Relaxed structures: NaGaGeO4

In NaGaGeO4, one O atom in 20 was replaced by N or S. All runs used one cell of 35 atoms, in which the atoms and the lattice relaxed.

NaGaGeO4 (I-4), relaxed in vdW-DF3-opt1 (Quantum ESPRESSO):
{"group": "I-4", "cell": {"a": 5.116, "c": 7.494}, "sites": [["Ga", "2c", 0, 0.5, 0.25], ["Ge", "2b", 0, 0, 0.5], ["Na", "2a", 0, 0, 0], ["O", "8g", 0.1654, 0.2392, 0.3757]]}

NaGaGeO4 (I-4), relaxed in PBEsol+D3 (SIESTA) (doubtful: it relaxed to a cell whose proportions differ from the given one's by over 8%):
{"group": "I-4", "cell": {"a": 5.171, "c": 7.196}, "sites": [["Ga", "2d", 0, 0.5, 0.75], ["Ge", "2b", 0, 0, 0.5], ["Na", "2a", 0, 0, 0], ["O", "8g", 0.1752, 0.2351, 0.6304]]}

N substituting for O in NaGaGeO4 (I-4), 1 in 20, spin-polarized, relaxed in HSE06 (our DFT code):
35
Lattice="-0.0275 -0.0074 7.8884 7.6737 2.534 -3.9749 -2.5816 7.6309 3.9461" pbc="T T T"
Ga 5.108 2.543 -2.014
O 3.792 1.769 -1.004
O 6.393 3.314 -0.96
Ge 2.562 2.535 -0.02
Ge 7.62 2.527 0.015
Na 5.111 5.083 -0.038
O 1.787 1.276 0.918
O 3.354 3.78 0.932
O 3.348 8.888 0.918
O 1.778 6.41 0.975
Ga 2.571 5.082 1.952
O 1.213 4.293 2.906
O -1.274 5.875 2.949
O 6.336 4.337 2.957
O 3.842 5.884 2.986
Na 2.507 2.501 3.89
Ge -0.012 5.091 3.879
Ge 5.079 5.076 3.922
Na 2.499 7.641 3.866
O 4.285 3.806 4.828
O -0.792 3.854 4.844
O 0.786 6.348 4.794
O 0.738 1.239 4.942
O 5.837 6.289 4.926
O 4.206 8.933 4.916
Ga -0.028 2.59 5.919
Ga -0.019 7.583 5.886
Ga 5.029 7.617 5.888
O 3.766 6.82 6.945
O 1.272 8.392 6.918
O 1.27 3.341 6.964
N -1.236 6.781 7.095
Na -0.026 0.028 7.771
Ge 2.521 7.624 7.875
Na 0.01 4.982 8.141

N substituting for O in NaGaGeO4 (I-4), 1 in 20, spin-polarized, relaxed in PBEsol (our DFT code):
35
Lattice="-0.0276 -0.0081 7.7316 7.6952 2.5385 -3.896 -2.5945 7.6602 3.8669" pbc="T T T"
Ga 5.122 2.55 -1.977
O 3.792 1.737 -1.002
O 6.421 3.359 -0.959
Ge 2.568 2.541 -0.019
Ge 7.646 2.53 0.011
Na 5.126 5.099 -0.044
O 1.755 1.285 0.917
O 3.4 3.781 0.93
O 3.388 8.916 0.907
O 1.748 6.446 0.983
Ga 2.58 5.098 1.914
O 1.203 4.273 2.822
O 6.342 4.312 2.88
O -1.274 5.931 2.867
O 3.863 5.941 2.913
Na 2.506 2.502 3.802
Ge -0.016 5.11 3.796
Ge 5.09 5.088 3.846
Na 2.5 7.669 3.775
O 4.254 3.82 4.74
O 0.819 6.365 4.703
O -0.835 3.88 4.76
O 4.177 8.972 4.83
O 0.771 1.237 4.864
O 5.885 6.29 4.856
Ga -0.031 2.604 5.804
Ga -0.035 7.601 5.769
Ga 5.037 7.641 5.764
O 1.28 3.392 6.817
O 3.762 6.806 6.79
O 1.274 8.451 6.764
N -1.234 6.779 6.975
Na -0.026 0.028 7.601
Ge 2.524 7.649 7.718
Na 0.01 4.998 8.011

N substituting for O in NaGaGeO4 (I-4), 1 in 20, spin-polarized, relaxed in r2SCAN (our DFT code):
35
Lattice="-0.0301 -0.009 7.7208 7.6768 2.532 -3.8935 -2.5884 7.6362 3.8615" pbc="T T T"
Ga 5.109 2.544 -1.977
O 3.782 1.743 -1.001
O 6.403 3.341 -0.952
Ge 2.561 2.534 -0.019
Ge 7.623 2.524 0.013
Na 5.113 5.083 -0.041
O 1.76 1.279 0.911
O 3.384 3.769 0.927
O 3.374 8.89 0.903
O 1.752 6.43 0.978
Ga 2.575 5.085 1.908
O 1.199 4.269 2.814
O 6.324 4.312 2.873
O -1.268 5.904 2.861
O 3.853 5.918 2.911
Na 2.499 2.495 3.79
Ge -0.015 5.094 3.787
Ge 5.076 5.073 3.837
Na 2.492 7.647 3.765
O 4.25 3.808 4.725
O -0.822 3.866 4.745
O 0.81 6.344 4.691
O 5.859 6.268 4.847
O 4.171 8.946 4.824
O 0.76 1.231 4.857
Ga -0.031 2.597 5.794
Ga -0.031 7.577 5.761
Ga 5.02 7.615 5.757
O 1.272 3.373 6.815
O 3.751 6.792 6.786
O 1.271 8.417 6.755
N -1.243 6.756 6.957
Na -0.028 0.028 7.575
Ge 2.515 7.628 7.706
Na 0.009 4.977 8.022

N substituting for O in NaGaGeO4 (I-4), 1 in 20, spin-polarized, relaxed in PBEsol+D3 (SIESTA) (doubtful: it relaxed to a cell whose proportions differ from the given one's by over 8%):
35
Lattice="-0.0345 -0.0068 7.3064 7.759 2.5461 -3.6879 -2.6376 7.7444 3.6577" pbc="T T T"
Ga 5.159 2.562 -1.879
O 3.79 1.678 -0.995
O 6.507 3.449 -0.965
Na 5.151 5.14 -0.052
Ge 7.704 2.54 -0.002
Ge 2.583 2.554 -0.018
O 1.694 1.32 0.916
O 3.477 3.775 0.936
O 3.463 8.966 0.908
O 1.682 6.538 0.97
Ga 2.586 5.15 1.804
O 1.165 4.258 2.617
O 6.343 4.279 2.66
O -1.269 6.062 2.676
O 3.919 6.063 2.703
Na 2.515 2.523 3.571
Ge 5.118 5.129 3.63
Ge -0.028 5.165 3.594
Na 2.505 7.745 3.574
O 4.208 3.885 4.521
O 0.88 6.395 4.496
O 0.835 1.217 4.649
O -0.926 3.961 4.553
O 4.131 9.095 4.625
O 5.983 6.302 4.65
Ga 5.068 7.711 5.437
Ga -0.043 2.627 5.478
Ga -0.059 7.677 5.461
O 1.3 8.607 6.337
O 1.32 3.484 6.39
O 3.738 6.807 6.362
N -1.293 6.776 6.593
Na -0.046 0.035 7.145
Ge 2.524 7.724 7.285
Na 0.001 5.024 7.564

S substituting for O in NaGaGeO4 (I-4), 1 in 20, relaxed in HSE06 (our DFT code):
35
Lattice="-0.0669 -0.0254 7.9161 7.7963 2.5253 -4.0341 -2.653 7.6205 3.9549" pbc="T T T"
Ga 5.122 2.6 -2.049
O 3.805 1.791 -1.068
O 6.344 3.355 -0.902
Ge 2.616 2.548 -0.036
Ge 7.597 2.53 0.011
Na 5.181 5.15 0.034
Na 0.017 0.009 0.059
O 1.884 1.294 0.943
O 3.42 3.791 0.904
O 3.304 8.918 0.929
O 1.81 6.416 0.987
Ga 2.628 5.079 1.929
O 1.209 4.284 2.798
O -1.279 5.859 2.933
O 3.922 5.885 2.923
O 6.441 4.371 2.951
Na 2.553 7.662 3.69
Na 2.488 2.442 3.796
Ge 0.017 5.082 3.827
Ge 5.134 5.072 3.888
O 4.298 3.788 4.734
O 0.886 6.352 4.667
O -0.723 3.84 4.81
O 0.695 1.228 4.923
O 5.825 6.253 4.971
O 4.17 8.937 4.988
Ga 0.055 7.537 5.799
Ga -0.031 2.586 5.945
Ga 5.03 7.606 5.917
S -1.606 6.342 6.719
O 1.245 8.337 6.925
O 1.244 3.323 7.025
O 3.796 6.834 7.024
Ge 2.5 7.612 7.906
Na 0.008 4.816 8.439

S substituting for O in NaGaGeO4 (I-4), 1 in 20, relaxed in PBEsol (our DFT code):
35
Lattice="-0.0632 -0.0237 7.776 7.8086 2.5269 -3.9583 -2.6586 7.6373 3.8854" pbc="T T T"
Ga 5.126 2.606 -2.011
O 3.801 1.758 -1.058
O 6.357 3.394 -0.887
Na 0.013 0.008 0.031
Ge 2.615 2.548 -0.026
Ge 7.615 2.534 0.011
Na 5.186 5.157 0.065
O 1.843 1.298 0.95
O 3.457 3.783 0.917
O 3.342 8.93 0.933
O 1.777 6.437 0.993
Ga 2.633 5.091 1.904
O 1.209 4.258 2.744
O 3.952 5.936 2.848
O 6.452 4.333 2.885
O -1.27 5.906 2.86
Na 2.563 7.686 3.625
Na 2.494 2.447 3.71
Ge 0.018 5.096 3.763
Ge 5.15 5.077 3.818
O 0.922 6.361 4.595
O 4.267 3.799 4.651
O -0.766 3.863 4.747
O 0.738 1.228 4.839
O 5.877 6.251 4.905
O 4.151 8.966 4.93
Ga 0.042 7.543 5.705
Ga -0.022 2.591 5.839
Ga 5.046 7.616 5.814
S -1.628 6.325 6.574
O 1.252 8.386 6.79
O 1.257 3.369 6.895
O 3.799 6.809 6.895
Ge 2.507 7.629 7.768
Na 0.012 4.844 8.287

S substituting for O in NaGaGeO4 (I-4), 1 in 20, relaxed in r2SCAN (our DFT code):
35
Lattice="-0.0676 -0.0234 7.7801 7.788 2.5193 -3.9649 -2.6534 7.6158 3.8891" pbc="T T T"
Ga 5.11 2.601 -2.015
O 3.787 1.767 -1.06
O 6.339 3.372 -0.886
Na 0.012 0.007 0.026
Ge 2.607 2.545 -0.029
Ge 7.591 2.524 0.014
Na 5.174 5.141 0.062
O 1.848 1.296 0.941
O 3.44 3.775 0.909
O 3.318 8.909 0.927
O 1.779 6.422 0.992
Ga 2.627 5.078 1.9
O 1.208 4.256 2.743
O 6.429 4.337 2.886
O -1.267 5.878 2.863
O 3.938 5.912 2.852
Na 2.551 7.664 3.609
Na 2.482 2.438 3.709
Ge 0.019 5.079 3.759
Ge 5.13 5.064 3.818
O 4.258 3.788 4.646
O 0.908 6.345 4.59
O -0.748 3.842 4.73
O 0.723 1.221 4.848
O 5.842 6.227 4.911
O 4.141 8.937 4.929
Ga 0.043 7.525 5.702
Ga -0.026 2.586 5.843
Ga 5.023 7.591 5.82
S -1.616 6.315 6.595
O 1.247 8.354 6.792
O 1.246 3.355 6.904
O 3.784 6.799 6.908
Ge 2.493 7.609 7.773
Na 0.004 4.822 8.314

S substituting for O in NaGaGeO4 (I-4), 1 in 20, relaxed in vdW-DF3-opt1 (Quantum ESPRESSO):
35
Lattice="-0.0653 -0.0203 7.6574 7.7934 2.5163 -3.8991 -2.6579 7.6234 3.8301" pbc="T T T"
Ga 5.11 2.603 -1.982
O 3.776 1.743 -1.05
O 6.353 3.397 -0.872
Ge 2.606 2.54 -0.021
Ge 7.6 2.525 0.013
Na 5.172 5.141 0.092
O 1.817 1.3 0.94
O 3.461 3.753 0.921
O 3.338 8.905 0.925
O 1.758 6.438 0.995
Ga 2.63 5.081 1.879
O 1.201 4.235 2.7
O 6.427 4.31 2.83
O -1.252 5.905 2.804
O 3.968 5.943 2.787
Na 2.485 2.439 3.643
Na 2.557 7.676 3.566
Ge 0.021 5.086 3.703
Ge 5.139 5.065 3.757
O 0.93 6.336 4.531
O 4.236 3.803 4.573
O -0.778 3.87 4.677
O 0.752 1.213 4.775
O 5.874 6.216 4.848
O 4.127 8.962 4.881
Ga 0.026 7.521 5.623
Ga 5.031 7.593 5.733
Ga -0.017 2.591 5.75
S -1.65 6.293 6.468
O 1.255 8.382 6.678
O 1.267 3.387 6.789
O 3.773 6.778 6.796
Na -0.059 -0.013 7.651
Ge 2.494 7.616 7.652
Na 0.006 4.847 8.168

S substituting for O in NaGaGeO4 (I-4), 1 in 20, relaxed in PBEsol+D3 (SIESTA):
35
Lattice="-0.0595 -0.0142 7.4656 7.8284 2.5149 -3.7934 -2.6853 7.6858 3.7382" pbc="T T T"
Ga 5.129 2.607 -1.929
O 3.779 1.693 -1.043
O 6.393 3.457 -0.865
Ge 2.612 2.545 -0.008
Ge 7.638 2.532 0.023
Na 5.189 5.166 0.117
O 3.385 8.952 0.94
O 1.762 1.31 0.959
O 3.515 3.749 0.955
O 1.711 6.492 1.014
Ga 2.637 5.115 1.84
O 1.195 4.219 2.618
O 6.44 4.277 2.727
O -1.246 5.998 2.697
O 4.005 6.027 2.688
Na 2.494 2.452 3.526
Na 2.566 7.73 3.487
Ge 0.015 5.127 3.617
Ge 5.164 5.091 3.67
O 4.201 3.839 4.488
O 0.971 6.37 4.458
O -0.846 3.928 4.608
O 0.809 1.216 4.689
O 5.955 6.235 4.773
O 4.101 9.035 4.824
Ga -0.003 7.571 5.493
Ga -0.012 2.617 5.607
Ga 5.061 7.637 5.596
S -1.699 6.309 6.282
O 1.259 8.489 6.482
O 1.296 3.464 6.596
O 3.772 6.769 6.604
Na -0.061 -0.005 7.403
Ge 2.499 7.671 7.461
Na 0.008 4.903 7.948
